Relaxed crystal structures

MgGa2Se4 (I-42m), relaxed in r2SCAN+rVV10:
{"group": "I-42m", "cell": {"a": 5.458, "c": 11.681}, "sites": [["Mg", "2a", 0, 0, 0], ["Ga", "4d", 0, 0.5, 0.25], ["Se", "8i", 0.272, 0.272, 0.125]]}

Be2GeSe4 (I-4), relaxed in r2SCAN+rVV10:
{"group": "I-4", "cell": {"a": 5.21, "c": 10.495}, "sites": [["Ge", "2a", 0, 0, 0], ["Be", "2b", 0, 0, 0.5], ["Be", "2c", 0, 0.5, 0.25], ["Se", "8g", 0.236, 0.2438, 0.6336]]}
